Relaxed structures: C2/m BiSe2(100) on I41/a BaWO4(001)

2 cells of BiSe2(100) on 3 of BaWO4(001), with [010] along [110]; the film is strained by −2.0% and −4.7% in the plane and +2.4% along its normal. The learned potential PET-MAD placed the film on the substrate, for up to three pairs of terminations. DFT then relaxed up to 6 Å on each side of the interface, with the rest of the substrate held and the rest of the film rigid, and the same atoms of each slab alone.

The strained slab of C2/m BiSe2(100) alone (32 Bi and 64 Se atoms), relaxed in r2SCAN+rVV10:
96
Lattice="5.609 5.609 0 -11.2181 5.609 0 0 0 40.32" pbc="T T F"
Se 1.208 3.502 6.788
Se 4.014 6.306 6.789
Bi -7.405 6.541 6.986
Bi -4.599 9.347 6.987
Se -7.508 3.833 7.222
Se -4.705 6.639 7.219
Bi -0.671 2.55 8.61
Bi 2.134 5.354 8.609
Se -3.618 2.772 8.671
Se -0.813 5.578 8.672
Se -7.008 7.345 9.504
Se -4.204 10.148 9.506
Se 2.199 2.586 10.442
Se 5.004 5.39 10.443
Se -4.176 3.416 10.887
Se -1.371 6.22 10.888
Bi -4.234 6.277 11.415
Bi -1.43 9.081 11.415
Se -0.84 2.941 12.065
Se 1.965 5.745 12.065
Bi 1.01 1.012 12.641
Bi 3.815 3.816 12.641
Se -6.828 6.05 12.863
Se -4.024 8.854 12.863
Se -3.295 5.351 13.819
Se -0.49 8.156 13.819
Bi -2.721 1.979 14.044
Bi 0.084 4.783 14.044
Se 1.934 2.89 14.649
Se 4.738 5.694 14.649
Bi -5.843 5.083 15.251
Bi -3.038 7.888 15.251
Se -8.71 5.17 15.607
Se -5.906 7.975 15.607
Se -1.153 3.196 16.266
Se 1.651 6.001 16.266
Se -2.681 4.728 17.238
Se 0.124 7.533 17.238
Se -9.151 5.551 17.893
Se -6.346 8.356 17.893
Bi 2.006 2.833 18.245
Bi 4.81 5.637 18.245
Se -5.771 5.028 18.852
Se -2.967 7.833 18.852
Bi -3.92 3.137 19.459
Bi -1.115 5.941 19.459
Se -0.54 2.566 19.681
Se 2.264 5.37 19.681
Se -8.225 7.476 20.637
Se -5.42 10.281 20.637
Bi -7.65 4.104 20.862
Bi -4.846 6.909 20.862
Se -2.996 5.015 21.467
Se -0.191 7.819 21.467
Bi 0.445 1.6 22.069
Bi 3.25 4.404 22.069
Se -2.422 1.687 22.424
Se 0.382 4.491 22.424
Se -6.083 5.322 23.084
Se -3.279 8.126 23.084
Se -7.61 6.853 24.056
Se -4.806 9.658 24.056
Se -2.863 2.067 24.711
Se -0.058 4.872 24.711
Bi -2.924 4.958 25.063
Bi -0.119 7.762 25.063
Se 0.517 1.545 25.67
Se 3.322 4.349 25.67
Bi -8.85 5.262 26.277
Bi -6.045 8.067 26.277
Se -5.47 4.691 26.499
Se -2.666 7.496 26.499
Se -1.936 3.993 27.455
Se 0.868 6.797 27.455
Bi 1.442 3.425 27.679
Bi 4.247 6.229 27.679
Se -7.937 7.098 28.263
Se -5.132 9.902 28.263
Bi -4.535 3.763 28.905
Bi -1.73 6.567 28.905
Se -7.387 3.817 29.425
Se -4.582 6.622 29.425
Se 0.257 1.873 29.869
Se 3.062 4.677 29.869
Se -1.745 2.746 30.786
Se 1.059 5.551 30.786
Se -7.965 4.472 31.632
Se -5.16 7.277 31.632
Bi -8.121 7.476 31.714
Bi -5.317 10.281 31.714
Se -4.068 3.411 33.083
Se -1.263 6.216 33.083
Bi -1.374 3.509 33.324
Bi 1.431 6.313 33.324
Se -9.993 6.526 33.538
Se -7.188 9.33 33.538
